Relaxed crystal structures

NbPt2 (Immm), relaxed in PBE:
{"group": "Immm", "cell": {"a": 2.828, "b": 3.988, "c": 8.564}, "sites": [["Nb", "2a", 0, 0, 0], ["Pt", "4i", 0, 0, 0.3359]]}

Sc2Ir (I4/mmm), relaxed in PBE:
{"group": "I4/mmm", "cell": {"a": 3.144, "c": 12.317}, "sites": [["Sc", "4e", 0, 0, 0.3648], ["Ir", "2a", 0, 0, 0]]}

Sc2Os (I4/mmm), relaxed in PBE:
{"group": "I4/mmm", "cell": {"a": 3.231, "c": 11.686}, "sites": [["Sc", "4e", 0, 0, 0.3684], ["Os", "2a", 0, 0, 0]]}

Zr2Ir (I4/mmm), relaxed in PBE:
{"group": "I4/mmm", "cell": {"a": 3.339, "c": 10.465}, "sites": [["Zr", "4e", 0, 0, 0.3455], ["Ir", "2a", 0, 0, 0]]}

Ce2Os (I4/mmm), relaxed in PBE:
{"group": "I4/mmm", "cell": {"a": 3.524, "c": 10.362}, "sites": [["Ce", "4e", 0, 0, 0.3398], ["Os", "2a", 0, 0, 0]]}

La2Os (I4/mmm), relaxed in PBE:
{"group": "I4/mmm", "cell": {"a": 3.566, "c": 11.813}, "sites": [["La", "4e", 0, 0, 0.3514], ["Os", "2a", 0, 0, 0]]}

Hf2Re (I4/mmm), relaxed in PBE:
{"group": "I4/mmm", "cell": {"a": 3.332, "c": 10.479}, "sites": [["Hf", "4e", 0, 0, 0.3517], ["Re", "2a", 0, 0, 0]]}

Lu2Os (I4/mmm), relaxed in PBE:
{"group": "I4/mmm", "cell": {"a": 3.349, "c": 12.536}, "sites": [["Lu", "4e", 0, 0, 0.3712], ["Os", "2a", 0, 0, 0]]}

Ti2Ir (I4/mmm), relaxed in PBE:
{"group": "I4/mmm", "cell": {"a": 3.08, "c": 9.771}, "sites": [["Ti", "4e", 0, 0, 0.3376], ["Ir", "2a", 0, 0, 0]]}

Ti2W (I4/mmm), relaxed in PBE:
{"group": "I4/mmm", "cell": {"a": 3.23, "c": 9.592}, "sites": [["Ti", "4e", 0, 0, 0.3463], ["W", "2a", 0, 0, 0]]}

Ti2Ta (I4/mmm), relaxed in PBE:
{"group": "I4/mmm", "cell": {"a": 3.404, "c": 9.093}, "sites": [["Ti", "4e", 0, 0, 0.3383], ["Ta", "2a", 0, 0, 0]]}

Ti2Os (I4/mmm), relaxed in PBE:
{"group": "I4/mmm", "cell": {"a": 3.107, "c": 9.628}, "sites": [["Ti", "4e", 0, 0, 0.3431], ["Os", "2a", 0, 0, 0]]}
